Relaxed structures from a DFT study of interstitial H near the interface of amorphous Al2O3 on amorphous In3GaZn2O8

They can include metastable forms and reference structures, such as a clean host or a free molecule. Learned potentials proposed many of the starting structures, and made any amorphous part.

A periodic cell (Al52Ga10HIn30O158Zn20, net moment 1 μB), relaxed in r2SCAN:
271
Lattice="11 0 0 0 11 0 0 0 26.1985" pbc="T T T"
O 7.546 9.487 0.225
O 0.353 10.066 0.186
In 8.197 3.544 0.47
O 5.512 7.144 0.573
In 2.568 3.735 0.661
Zn 3.622 0.342 0.79
Zn 7.011 0.27 0.829
O 9.235 5.199 0.989
O 5.98 3.18 1.138
Ga 5.718 5.272 1.061
In 3.442 7.451 1.107
O 1.295 7.735 1.147
In 9.4 9.097 1.089
O 3.849 5.214 1.42
In 0.11 6.006 1.456
Zn 0.04 2.409 1.643
O 9.168 2.233 1.71
O 3.275 9.665 1.721
O 3.287 2.034 1.905
Zn 1.338 9.719 1.964
O 1.027 3.978 2.263
O 5.863 0.125 2.387
O 9.456 7.488 2.41
O 8.853 10.531 2.547
O 0.859 0.782 2.56
O 6.54 5.639 2.732
Zn 8.472 5.737 2.724
In 5.331 2.114 2.801
O 3.915 7.256 3.16
Zn 4.125 5.196 3.438
Ga 10.316 0.077 3.528
Ga 2.337 1.531 3.477
Zn 8.869 2.722 3.554
O 0.572 6.502 3.62
O 0.244 9.432 3.632
In 4.27 9.439 3.579
O 7.16 1.961 3.943
O 9.443 4.504 4.008
Ga 10.198 7.729 4.134
O 4.721 3.53 4.191
O 6.162 8.911 4.155
In 7.256 10.697 4.15
O 3.574 0.376 4.255
In 0.648 4.422 4.331
Zn 2.308 7.119 4.326
O 10.051 1.505 4.607
In 6.427 6.886 4.586
O 2.651 5.283 4.827
O 1.773 2.573 4.886
O 8.55 7.127 5.015
O 2.951 8.72 5.232
Zn 1.18 9.489 5.387
In 6.31 2.878 5.635
O 8.859 10.16 5.552
O 6.851 4.996 5.683
O 10.858 8.091 5.909
O 6.338 0.475 5.986
Zn 4.305 0.495 6.051
In 8.96 4.99 6.071
In 3.138 3.905 6.218
O 0.109 4.836 6.319
O 5.159 6.941 6.278
In 9.159 1.038 6.479
Zn 1.186 1.583 6.527
O 4.505 2.373 6.607
O 8.136 2.95 6.747
In 8.883 8.415 6.862
O 1.197 10.652 6.873
Zn 0.388 6.561 7.089
In 3.883 8.254 7.153
Zn 5.867 5.489 7.326
O 10.621 1.958 7.529
O 4.288 10.307 7.631
O 2.117 2.842 7.744
O 9.365 6.43 7.665
O 1.785 7.753 7.894
O 7.166 8.745 8.01
In 6.424 10.759 8.014
O 4.172 4.718 8.077
Ga 0.931 9.466 8.228
O 8.353 0.556 8.392
In 3.996 2.542 8.7
O 10.174 9.15 8.804
O 5.943 1.711 8.914
In 7.783 2.773 8.854
O 6.831 4.82 8.922
In 0.372 3.028 9.092
Zn 8.634 5.606 9.259
O 4.365 8.032 9.275
O 9.447 3.861 9.726
Zn 2.285 7.49 9.839
In 6.563 8.169 9.942
O 1.8 9.663 9.857
In 3.931 10.125 9.873
O 3.224 1.105 10.024
In 4.829 5.206 10.052
In 9.251 0.067 10.189
O 6.054 10.219 10.236
O 10.815 1.377 10.426
O 1.799 3.724 10.42
O 8.511 7.192 10.439
Ga 10.166 8.043 10.351
Zn 1.448 0.437 10.669
O 4.627 3.252 10.723
O 0.541 6.903 10.662
Zn 5.961 1.666 10.922
O 7.949 1.687 10.894
O 3.204 6.287 11.083
O 6.025 6.474 11.187
Ga 2.991 2.71 11.545
O 9.869 9.504 11.541
In 9.27 2.956 11.843
In 1.427 5.288 11.871
O 3.727 9.522 12.006
Zn 7.878 6.362 12.156
O 2.09 1.256 12.336
In 4.487 7.472 12.298
O 10.803 4.074 12.517
O 5.285 1.228 12.676
O 7.986 4.523 12.684
O 6.258 8.573 12.667
Zn 5.537 10.347 12.689
O 2.869 4.024 12.853
O 10.012 1.415 13.314
Ga 9.929 8.926 13.303
O 8.704 7.529 13.538
Ga 0.833 1.428 13.613
In 2.451 9.472 13.633
O 0.627 8.351 13.759
O 3.397 7.544 14.012
O 0.983 5.619 14.144
Ga 5.869 1.998 14.204
Al 10.978 4.212 14.245
O 5.625 3.854 14.262
Al 7.423 4.175 14.301
Zn 3.795 4.457 14.366
O 7.671 2.401 14.52
In 7.141 8.549 14.555
O 6.342 10.488 14.647
O 1.282 10.925 14.582
O 0.936 2.842 14.777
O 9.392 9.905 14.816
Al 0.766 7.087 14.992
In 9.155 1.071 15.207
O 9.539 4.428 15.289
O 7.283 5.633 15.407
O 3.074 9.403 15.731
Al 3.638 7.652 15.84
O 5.231 1.569 15.95
O 4.032 5.773 15.882
O 10.217 7.248 15.895
O 5.625 7.681 15.924
Al 8.958 5.991 16.013
Al 6.14 0.068 16.271
O 3.002 3.527 16.298
O 1.932 6.933 16.28
Al 9.76 8.957 16.304
Al 1.805 10.519 16.259
Al 5.74 5.859 16.391
Al 1.236 2.634 16.538
O 8.078 8.434 16.618
O 10.388 2.041 16.735
Al 2.373 5.208 16.679
O 7.831 0.374 16.777
O 2.066 1.127 16.883
O 0.27 9.727 16.948
Al 4.527 2.873 16.958
O 0.663 4.335 17.044
Al 9.77 3.644 17.263
O 5.695 4.203 17.253
O 5.491 9.865 17.384
Al 6.52 8.295 17.463
O 8.874 5.225 17.63
O 8.005 2.917 17.793
O 3.878 7.763 17.867
O 6.592 6.433 17.979
Al 7.241 4.494 18.104
O 2.574 10.261 18.243
Al 7.925 1.249 18.291
Al 4.074 9.422 18.322
O 2.551 5.318 18.442
O 4.184 2.036 18.462
Al 2.503 1.131 18.71
Al 0.815 9.644 18.682
O 1.424 2.596 18.777
Al 2.689 6.987 18.916
Al 1.082 4.399 19.033
O 10.183 3.528 19.12
O 6.472 0.659 19.158
O 1.311 8.027 19.167
O 6.83 8.616 19.219
O 10.129 9.129 19.297
O 9.294 0.925 19.368
O 0.036 5.796 19.43
O 0.762 0.248 19.544
Al 10.857 1.895 19.489
Al 7.198 6.906 19.665
Al 5.021 1.488 19.93
O 7.445 4.714 19.891
Al 9.425 5.064 19.878
Al 10.643 7.47 19.903
O 8.894 6.828 20.021
O 4.513 9.418 20.126
Al 6.362 10.032 20.288
Al 9.448 10.401 20.273
O 3.314 0.908 20.414
H 6.873 2.956 20.36
O 3.421 6.823 20.525
O 5.927 6.496 20.85
O 6.053 2.872 20.886
O 1.806 4.342 20.88
O 7.938 10.28 21.091
O 0.402 1.951 21.245
Al 4.781 7.834 21.276
O 5.536 0.441 21.372
Al 6.115 4.806 21.364
Al 0.918 0.241 21.462
O 2.024 9.85 21.522
Al 3.736 10.492 21.494
O 9.817 4.669 21.58
Al 2.922 5.522 21.589
O 0.111 7.465 21.621
O 10.377 10.456 21.748
O 6.131 8.84 21.936
Al 1.325 3.139 22.074
O 4.373 4.56 22.098
Al 6.546 1.552 22.443
Al 1.658 8.195 22.38
Al 0.084 5.79 22.485
O 3.591 8.33 22.573
O 8.162 2.3 22.715
Al 7.511 9.592 22.663
O 7.165 4.913 22.835
O 1.875 6.329 22.764
O 2.737 2.481 22.988
Al 8.834 4.216 22.986
O 0.59 4.089 23.325
O 3.94 10.948 23.285
O 1.011 0.473 23.411
Al 10.41 10.032 23.439
O 6.901 0.052 23.55
Al 4.124 3.456 23.5
O 8.937 8.931 23.47
O 5.565 2.443 23.636
O 9.737 5.914 23.704
O 0.711 8.841 23.849
Al 2.633 0.927 23.877
O 4.933 6.392 23.983
Al 4.077 7.865 24.199
Al 8.669 1.677 24.319
Al 6.496 5.782 24.258
Al 9.185 7.401 24.409
Al 5.329 10.756 24.381
O 9.831 0.365 24.573
O 9.342 3.421 24.603
O 7.486 7.144 24.829
O 5.309 9.058 24.821
Al 0.08 3.866 24.984
O 3.991 3.409 25.276
O 2.754 7.998 25.325
Al 0.538 0.609 25.378
O 2.351 0.647 25.552
O 7.46 1.817 25.621
Al 5.667 2.59 25.573
O 6.552 4.614 25.571
Al 0.972 8.405 25.618
O 5.164 0.782 25.806
O 10.215 7.781 25.77
O 0.431 2.336 25.859
Al 6.5 8.23 25.851
O 1.026 4.971 25.965

A periodic cell (Al52Ga10HIn30O158Zn20, charge -1), relaxed in r2SCAN:
271
Lattice="11 0 0 0 11 0 0 0 26.1985" pbc="T T T"
O 7.532 9.423 0.25
O 0.378 10.134 0.212
In 8.306 3.519 0.288
In 2.533 3.747 0.591
O 5.584 7.117 0.629
Zn 6.884 0.17 0.837
Zn 3.564 0.368 0.781
Ga 5.738 5.226 1.03
O 9.264 5.195 0.983
In 3.502 7.448 1.101
In 9.394 9.147 1.115
O 5.968 3.178 1.15
O 1.349 7.774 1.19
O 3.855 5.204 1.408
In 0.115 6.07 1.436
Zn 0.033 2.496 1.572
O 9.168 2.284 1.703
O 3.284 9.696 1.738
O 3.295 2.061 1.921
Zn 1.346 9.747 1.962
O 1.044 4.01 2.278
O 9.425 7.51 2.437
O 5.833 0.105 2.477
O 0.851 0.847 2.544
O 8.837 10.562 2.575
Zn 8.457 5.725 2.671
In 5.332 2.133 2.799
O 6.53 5.607 2.757
O 3.955 7.269 3.167
Zn 4.112 5.179 3.399
Ga 10.329 0.151 3.478
Ga 2.328 1.576 3.465
Zn 8.846 2.765 3.516
O 0.569 6.543 3.632
O 0.228 9.485 3.63
In 4.294 9.483 3.566
O 7.155 1.981 3.951
O 9.433 4.534 4.013
Ga 10.179 7.754 4.137
O 4.7 3.529 4.218
O 6.156 8.926 4.22
In 7.263 10.71 4.172
O 3.51 0.382 4.283
In 0.64 4.455 4.315
Zn 2.324 7.139 4.283
O 10.024 1.534 4.602
In 6.41 6.884 4.559
O 2.656 5.305 4.821
O 1.763 2.599 4.89
O 8.53 7.148 5.043
O 2.951 8.733 5.219
Zn 1.184 9.514 5.359
In 6.309 2.886 5.639
O 8.826 10.177 5.597
O 6.842 5.002 5.688
O 10.844 8.128 5.907
Zn 4.283 0.516 6.047
O 6.316 0.501 5.983
In 8.951 5.02 6.059
In 3.149 3.905 6.186
O 0.102 4.862 6.307
O 5.161 6.947 6.276
In 9.165 1.064 6.472
Zn 1.185 1.602 6.519
O 4.507 2.386 6.623
O 8.136 2.966 6.75
In 8.867 8.425 6.864
O 1.208 10.669 6.858
Zn 0.386 6.588 7.063
In 3.889 8.274 7.126
Zn 5.862 5.498 7.326
O 10.628 1.965 7.534
O 4.284 10.318 7.615
O 2.118 2.865 7.727
O 9.367 6.445 7.665
O 1.789 7.773 7.868
O 7.158 8.754 8.014
In 6.418 10.773 7.997
O 4.174 4.734 8.083
Ga 0.939 9.485 8.21
O 8.35 0.56 8.37
In 3.984 2.566 8.71
O 10.18 9.176 8.79
O 5.941 1.73 8.905
In 7.78 2.782 8.852
O 6.836 4.831 8.916
In 0.387 3.037 9.1
Zn 8.644 5.609 9.259
O 4.36 8.057 9.251
O 9.452 3.859 9.692
Zn 2.299 7.508 9.812
O 1.801 9.67 9.842
In 3.938 10.129 9.874
O 3.238 1.097 10.005
In 6.564 8.198 9.952
In 9.28 0.073 10.145
In 4.844 5.2 10.061
O 6.06 10.245 10.19
Ga 10.173 8.064 10.34
O 10.843 1.368 10.393
O 1.858 3.745 10.379
O 8.516 7.22 10.405
O 0.543 6.91 10.605
Zn 1.479 0.448 10.679
O 4.638 3.249 10.725
Zn 5.963 1.611 10.911
O 7.96 1.661 10.858
O 3.216 6.308 11.055
O 6.026 6.504 11.152
O 9.871 9.534 11.51
Ga 3.005 2.75 11.573
In 9.25 2.93 11.841
In 1.441 5.31 11.838
O 3.724 9.541 12.005
Zn 7.897 6.384 12.132
O 2.089 1.302 12.332
In 4.491 7.484 12.295
O 10.874 3.973 12.399
O 7.948 4.517 12.527
O 6.251 8.588 12.647
O 5.3 1.235 12.676
Zn 5.513 10.355 12.806
O 2.893 4.076 12.858
O 10.002 1.396 13.307
Ga 9.916 8.993 13.296
O 8.7 7.592 13.463
Ga 0.823 1.444 13.619
In 2.449 9.469 13.643
O 0.615 8.384 13.716
O 0.894 5.669 13.989
O 3.404 7.532 13.999
Al 10.95 4.221 14.126
Ga 5.868 2.086 14.182
O 5.673 3.929 14.153
Al 7.526 4.236 14.226
O 7.681 2.43 14.449
Zn 3.842 4.512 14.371
In 7.119 8.483 14.575
O 1.3 10.947 14.576
O 6.346 10.438 14.665
O 0.897 2.883 14.76
O 9.408 9.934 14.825
O 9.404 4.527 14.909
Al 0.73 7.089 14.929
In 9.109 1.091 15.22
O 7.262 5.758 15.269
O 3.053 9.392 15.708
O 10.182 7.245 15.835
O 5.211 1.573 15.887
O 4.037 5.776 15.902
Al 8.952 5.943 15.908
Al 3.629 7.642 15.856
O 5.607 7.691 15.937
O 1.903 6.892 16.196
Al 6.117 0.066 16.273
O 2.985 3.533 16.302
Al 9.753 8.951 16.304
Al 1.805 10.522 16.272
Al 5.774 5.857 16.361
Al 1.185 2.658 16.53
O 8.064 8.484 16.622
O 10.331 2.085 16.717
Al 2.351 5.204 16.699
O 7.789 0.424 16.797
O 2.005 1.143 16.884
Al 4.531 2.874 16.949
O 0.275 9.706 16.944
O 5.777 4.157 17.075
O 0.612 4.33 17.06
O 5.482 9.853 17.388
Al 9.701 3.561 17.489
O 8.82 5.122 17.459
Al 6.527 8.276 17.499
O 7.982 2.876 17.942
O 3.838 7.77 17.852
O 6.597 6.411 17.964
Al 7.177 4.463 18.163
O 2.581 10.26 18.211
Al 7.883 1.206 18.384
O 4.209 1.977 18.419
O 2.501 5.337 18.445
Al 4.085 9.417 18.359
Al 2.531 1.135 18.709
Al 0.83 9.623 18.684
O 1.409 2.583 18.806
Al 2.725 6.976 18.964
Al 1.081 4.392 19.087
O 6.454 0.565 19.212
O 1.33 8.006 19.182
O 6.825 8.566 19.25
O 10.179 3.507 19.253
O 10.157 9.11 19.299
O 9.318 0.88 19.387
O 0.006 5.762 19.494
O 0.786 0.218 19.572
Al 10.876 1.859 19.561
H 5.056 4.55 19.631
Al 7.215 6.83 19.725
O 7.57 4.803 19.876
Al 10.664 7.459 19.943
Al 5.059 1.548 19.965
Al 9.411 5.08 20.059
O 8.927 6.872 20.084
O 4.515 9.369 20.147
Al 6.364 9.991 20.329
Al 9.466 10.356 20.294
O 3.344 0.887 20.404
O 3.45 6.808 20.553
O 1.82 4.322 20.881
O 5.952 2.749 20.986
Al 5.927 4.621 21.041
O 5.999 6.489 20.965
O 7.965 10.211 21.113
O 0.428 1.914 21.298
Al 4.831 7.783 21.315
O 5.527 0.331 21.439
Al 0.942 0.202 21.473
Al 3.784 10.484 21.511
Al 2.961 5.486 21.605
O 2.063 9.841 21.571
O 0.156 7.441 21.655
O 9.769 4.692 21.763
O 10.405 10.412 21.766
O 6.14 8.832 22.001
Al 1.395 3.103 22.086
O 4.322 4.556 22.237
Al 6.444 1.661 22.291
Al 1.712 8.157 22.406
Al 0.172 5.766 22.567
O 3.627 8.304 22.597
O 8.14 2.116 22.712
Al 7.571 9.506 22.679
O 7.1 4.743 22.763
O 1.945 6.327 22.78
Al 8.648 3.876 22.88
O 2.772 2.37 22.973
O 0.723 4.078 23.324
O 3.935 10.886 23.354
O 0.978 0.417 23.475
Al 4.136 3.37 23.509
O 9.007 8.86 23.492
Al 10.477 9.991 23.463
O 5.56 2.309 23.711
O 7.033 10.975 23.661
Al 2.617 0.866 23.905
O 0.761 8.802 23.89
O 10.2 5.973 24.032
O 5.009 6.426 24.11
Al 6.539 5.686 24.154
Al 4.117 7.872 24.217
Al 8.351 1.21 24.254
Al 5.369 10.745 24.387
O 9.268 3.545 24.538
Al 9.303 7.367 24.485
O 9.792 0.274 24.604
O 7.58 7.036 24.8
O 5.363 9.046 24.84
Al 10.955 4.152 24.89
O 3.995 3.368 25.291
Al 0.472 0.719 25.373
O 2.806 8.044 25.368
O 6.561 4.557 25.547
O 2.3 0.775 25.595
Al 5.668 2.566 25.605
O 7.438 1.74 25.671
Al 1.014 8.448 25.658
O 0.341 2.473 25.809
Al 6.549 8.128 25.794
O 5.166 0.722 25.865
O 10.242 7.853 25.889
O 1.049 5.045 25.991

A periodic cell (Al52Ga10HIn30O158Zn20, charge -1), relaxed in r2SCAN:
271
Lattice="11 0 0 0 11 0 0 0 26.1985" pbc="T T T"
O 7.547 9.506 0.236
O 0.341 10.078 0.206
In 8.224 3.534 0.436
In 2.575 3.769 0.652
O 5.578 7.236 0.697
Zn 3.588 0.344 0.778
Zn 6.933 0.252 0.804
O 5.978 3.17 1.137
O 9.257 5.167 1.071
Ga 5.753 5.338 1.059
In 3.474 7.481 1.109
In 9.397 9.117 1.065
O 1.31 7.748 1.162
O 3.879 5.246 1.428
In 0.1 6.044 1.404
Zn 0.055 2.445 1.611
O 9.189 2.242 1.725
O 3.272 9.686 1.755
O 3.303 2.043 1.927
Zn 1.333 9.716 1.954
O 1.058 3.997 2.267
O 5.863 0.116 2.444
O 9.447 7.519 2.423
O 0.869 0.812 2.562
O 8.866 10.515 2.586
Zn 8.478 5.747 2.749
In 5.347 2.13 2.797
O 6.539 5.633 2.783
O 3.933 7.279 3.178
Zn 4.143 5.198 3.429
Ga 10.341 0.109 3.499
Ga 2.347 1.55 3.48
Zn 8.883 2.731 3.55
O 0.575 6.526 3.626
O 0.263 9.458 3.65
In 4.29 9.462 3.583
O 7.172 1.975 3.955
O 9.454 4.504 4.042
Ga 10.202 7.756 4.132
O 4.724 3.53 4.212
O 6.158 8.931 4.236
In 7.278 10.705 4.159
O 3.539 0.369 4.292
In 0.66 4.452 4.316
Zn 2.315 7.133 4.304
O 10.048 1.495 4.624
In 6.433 6.894 4.593
O 2.672 5.297 4.831
O 1.774 2.589 4.893
O 8.554 7.135 5.029
O 2.955 8.72 5.247
Zn 1.194 9.507 5.393
In 6.319 2.88 5.645
O 8.832 10.16 5.609
O 6.867 4.997 5.7
O 10.855 8.112 5.916
O 6.347 0.497 5.998
Zn 4.316 0.5 6.057
In 8.976 4.984 6.086
In 3.143 3.903 6.211
O 0.134 4.856 6.314
O 5.171 6.93 6.288
In 9.172 1.042 6.496
Zn 1.178 1.609 6.534
O 4.511 2.378 6.619
O 8.136 2.95 6.767
In 8.882 8.409 6.879
O 1.176 10.674 6.883
Zn 0.4 6.579 7.074
In 3.898 8.25 7.146
Zn 5.881 5.481 7.338
O 10.615 2.019 7.525
O 4.307 10.293 7.614
O 9.375 6.421 7.674
O 2.124 2.854 7.753
O 1.796 7.763 7.887
O 7.178 8.736 8.043
In 6.44 10.754 8.014
O 4.179 4.722 8.077
Ga 0.935 9.475 8.229
O 8.37 0.552 8.405
In 4.002 2.538 8.709
O 10.18 9.142 8.793
O 5.96 1.718 8.92
In 7.795 2.774 8.877
O 6.838 4.816 8.931
In 0.383 3.031 9.126
Zn 8.642 5.597 9.274
O 4.389 8.029 9.262
O 9.45 3.855 9.744
Zn 2.268 7.505 9.839
O 1.802 9.645 9.858
In 3.946 10.099 9.87
O 3.252 1.057 9.969
In 6.569 8.185 9.994
In 4.81 5.208 10.055
In 9.273 0.08 10.197
O 6.066 10.24 10.202
Ga 10.154 8.051 10.349
O 10.865 1.342 10.388
O 1.816 3.767 10.426
O 8.504 7.194 10.43
O 0.519 6.901 10.641
Zn 1.511 0.448 10.68
O 4.62 3.247 10.716
Zn 5.956 1.609 10.927
O 7.963 1.674 10.9
O 3.193 6.308 11.057
O 6.02 6.458 11.18
O 9.853 9.517 11.52
Ga 3 2.8 11.595
In 9.245 2.934 11.916
In 1.408 5.326 11.901
O 3.713 9.516 12
Zn 7.886 6.362 12.163
O 2.122 1.327 12.317
In 4.486 7.454 12.309
O 10.842 3.995 12.514
O 6.253 8.583 12.608
O 5.287 1.227 12.685
O 8 4.531 12.674
Zn 5.482 10.341 12.761
O 2.921 4.13 12.867
O 10.054 1.395 13.314
Ga 9.91 8.962 13.303
O 8.684 7.572 13.481
Ga 0.875 1.462 13.626
In 2.441 9.44 13.644
O 0.601 8.369 13.749
O 0.885 5.682 14.041
O 3.382 7.513 13.993
Ga 5.886 1.982 14.232
O 5.645 3.829 14.212
Al 7.432 4.173 14.299
Al 10.992 4.212 14.251
O 7.705 2.383 14.43
Zn 3.828 4.42 14.442
In 7.109 8.51 14.553
O 6.296 10.457 14.635
O 1.331 10.949 14.561
O 1.029 2.889 14.762
O 9.374 9.915 14.804
Al 0.713 7.095 14.99
In 9.184 1.088 15.228
O 9.54 4.425 15.275
O 7.281 5.656 15.353
O 3.063 9.378 15.704
Al 3.637 7.629 15.844
O 4.036 5.763 15.905
O 10.165 7.241 15.888
O 5.598 7.675 15.871
O 5.266 1.548 15.988
Al 8.915 5.967 16.068
O 1.915 6.895 16.227
Al 6.149 0.021 16.279
Al 9.719 8.961 16.304
Al 1.833 10.525 16.259
O 3.047 3.509 16.357
Al 5.765 5.841 16.418
Al 1.294 2.625 16.558
O 8.037 8.437 16.595
O 7.855 0.316 16.726
O 10.496 2.025 16.668
Al 2.384 5.198 16.703
O 2.147 1.123 16.872
O 0.271 9.71 16.872
O 0.677 4.348 16.983
Al 4.532 2.799 17.066
Al 9.821 3.64 17.195
O 5.716 4.162 17.165
O 5.459 9.825 17.356
O 8.188 2.82 17.489
Al 6.489 8.273 17.479
O 8.811 5.169 17.644
O 3.824 7.761 17.844
O 6.502 6.489 17.941
Al 7.943 1.241 18.233
Al 7.207 4.134 18.171
O 2.556 10.238 18.233
Al 4.062 9.411 18.334
O 2.532 5.318 18.453
O 4.171 1.9 18.589
Al 0.771 9.616 18.61
O 1.413 2.605 18.718
Al 2.475 1.108 18.77
H 6.429 2.757 18.851
Al 2.659 6.989 18.927
O 6.588 0.471 19.085
O 10.18 3.536 19.074
Al 1.067 4.398 19.06
O 1.262 8.012 19.116
O 6.777 8.565 19.241
O 10.085 9.133 19.224
O 9.277 0.956 19.34
O 0.681 0.24 19.383
O 0.014 5.793 19.412
Al 10.825 1.906 19.457
Al 7.151 6.802 19.631
Al 5.519 1.762 19.794
O 7.44 4.775 19.847
Al 9.377 5.082 19.818
Al 10.598 7.474 19.878
O 8.869 6.849 19.971
O 4.474 9.428 20.12
Al 9.463 10.425 20.239
Al 6.361 10.019 20.264
O 3.383 6.822 20.523
O 2.79 0.881 20.621
O 1.804 4.322 20.872
O 5.904 6.452 20.889
O 5.956 2.923 21.125
O 7.956 10.284 21.071
Al 1.093 0.23 21.223
O 5.44 0.519 21.223
O 0.363 1.929 21.197
Al 4.775 7.827 21.274
Al 6.132 4.713 21.361
Al 3.726 10.589 21.418
O 9.758 4.686 21.547
O 2.046 9.728 21.535
Al 2.897 5.524 21.613
O 0.085 7.452 21.592
O 10.493 10.474 21.643
O 6.109 8.886 21.937
Al 1.321 3.083 22.042
O 4.322 4.647 22.233
Al 6.457 1.698 22.377
Al 0.034 5.772 22.442
Al 1.652 8.143 22.372
O 3.601 8.176 22.615
Al 7.526 9.628 22.637
O 8.14 2.33 22.736
O 1.805 6.288 22.771
O 7.164 4.914 22.872
Al 8.807 4.151 22.951
O 2.704 2.482 23.055
O 3.939 10.935 23.25
O 0.525 4.029 23.275
Al 10.503 10.11 23.348
O 8.981 8.994 23.433
O 6.884 0.108 23.492
O 0.98 0.426 23.476
Al 4.101 3.462 23.536
O 5.533 2.428 23.741
O 9.761 5.928 23.718
O 0.697 8.808 23.849
Al 2.613 0.887 23.855
Al 4.093 7.856 24.236
Al 8.605 1.631 24.303
Al 6.554 5.8 24.283
O 4.964 6.387 24.252
Al 5.332 10.77 24.332
Al 9.236 7.456 24.355
O 9.809 0.369 24.567
O 9.317 3.411 24.632
O 7.532 7.2 24.809
O 5.315 9.082 24.827
Al 0.067 3.858 24.943
O 3.993 3.418 25.334
Al 0.524 0.617 25.35
O 2.766 8.038 25.364
O 2.353 0.641 25.552
Al 5.634 2.534 25.607
Al 0.973 8.419 25.606
O 7.441 1.793 25.652
O 6.653 4.712 25.67
O 5.161 0.729 25.832
O 10.223 7.769 25.794
Al 6.513 8.245 25.83
O 0.444 2.345 25.859
O 1.011 4.964 25.949
